Relaxed structures: KTaO3/BaSn0.75Ti0.25O3 on KNbO3(001)

Each layer is strained to the substrate's lattice, and an alloy is one ordered cell. In a superlattice, the layers' middles were held while the interfaces relaxed.

A superlattice of the two layers (Ba11K13O72Sn8Ta13Ti3), relaxed in r2SCAN:
120
Lattice="5.652 0 0 0 5.652 0 0.0006 -0.0038 48.8723" pbc="T T T"
Ta 2.826 2.825 -0.004
Sn 0 5.651 0
O 1.44 1.44 0.099
O 4.211 1.439 0.099
O 1.441 4.212 0.099
O 4.212 4.211 0.099
O 0 0 2.107
Ba 0 2.825 2.129
O 2.826 2.825 2.115
Ba 2.826 5.651 2.129
O 1.457 1.442 4.179
O 4.21 1.456 4.179
Ti 2.826 2.825 4.186
O 1.443 4.195 4.179
O 4.195 4.209 4.179
Sn 0 5.651 4.171
O 5.651 -0.001 6.248
Ba 0 2.825 6.228
O 2.827 2.825 6.203
Ba 2.826 5.651 6.228
O 4.149 1.322 8.347
O 1.324 1.502 8.345
Sn 2.826 2.825 8.346
O 4.329 4.147 8.347
O 1.503 4.327 8.345
Sn 0 5.651 8.346
O 0.001 5.65 10.443
Ba 0 2.824 10.465
O 2.825 2.824 10.49
Ba 2.826 5.65 10.465
O 1.462 1.431 12.519
O 4.219 1.46 12.518
Ti 2.826 2.824 12.519
O 1.433 4.188 12.519
O 4.191 4.217 12.518
Sn 0 5.65 12.519
O 2.827 2.824 14.547
Ba 0 2.824 14.572
Ba 2.826 5.65 14.572
O 5.651 5.65 14.594
O 4.15 1.325 16.692
O 1.329 1.499 16.686
Sn 2.826 2.824 16.677
O 4.324 4.148 16.687
O 1.502 4.322 16.691
Sn 0 5.65 16.7
Ba 0 2.823 18.807
O 2.826 2.823 18.835
O 0.001 5.649 18.791
Ba 2.826 5.649 18.836
O 1.446 1.455 20.849
O 4.219 1.467 20.848
Ti 2.826 2.823 20.796
O 1.433 4.18 20.849
O 4.207 4.192 20.849
Sn 0 5.649 20.884
Ba 0 2.823 22.834
K 2.826 5.649 22.842
O 2.827 2.823 22.969
O 0 5.649 22.972
O 1.4 1.42 24.934
O 4.252 1.419 24.935
Ta 2.827 2.823 24.901
O 1.401 4.227 24.934
O 4.253 4.226 24.934
Ta 0.001 5.649 24.961
O 2.827 2.823 26.943
O 0.001 5.649 26.932
K 2.827 5.649 26.941
K 0.001 2.823 26.957
O 1.412 1.407 28.931
O 4.241 1.407 28.931
Ta 2.827 2.823 28.918
O 1.412 4.238 28.931
O 4.241 4.238 28.931
Ta 0.001 5.649 28.946
K 0.001 2.822 30.928
O 2.827 2.822 30.926
O 0.001 5.648 30.925
K 2.827 5.648 30.928
O 1.414 1.409 32.921
O 4.24 1.409 32.921
Ta 2.827 2.822 32.921
O 1.414 4.235 32.921
O 4.24 4.235 32.921
Ta 0.001 5.648 32.921
K 0.001 2.822 34.915
O 2.827 2.822 34.915
O 0.001 5.648 34.915
K 2.827 5.648 34.915
O 1.414 1.409 36.909
O 4.24 1.409 36.909
Ta 2.827 2.822 36.909
O 1.414 4.235 36.909
O 4.24 4.235 36.909
Ta 0.001 5.648 36.909
K 0.001 2.822 38.903
O 2.827 2.822 38.903
O 0.001 5.648 38.903
K 2.827 5.648 38.903
O 1.415 1.41 40.895
O 4.239 1.41 40.895
Ta 2.827 2.822 40.89
O 1.415 4.234 40.895
O 4.239 4.234 40.895
Ta 0.001 5.648 40.904
O 0.001 -0.004 42.886
K 0.001 2.822 42.889
O 2.827 2.822 42.891
K 2.827 5.648 42.889
O 1.418 1.413 44.881
O 4.235 1.413 44.881
Ta 2.827 2.821 44.867
O 1.418 4.231 44.881
O 4.236 4.23 44.881
Ta 0.001 5.647 44.899
O 0.001 5.648 46.838
K 0.001 2.821 46.881
O 2.827 2.822 46.905
K 2.827 5.647 46.881
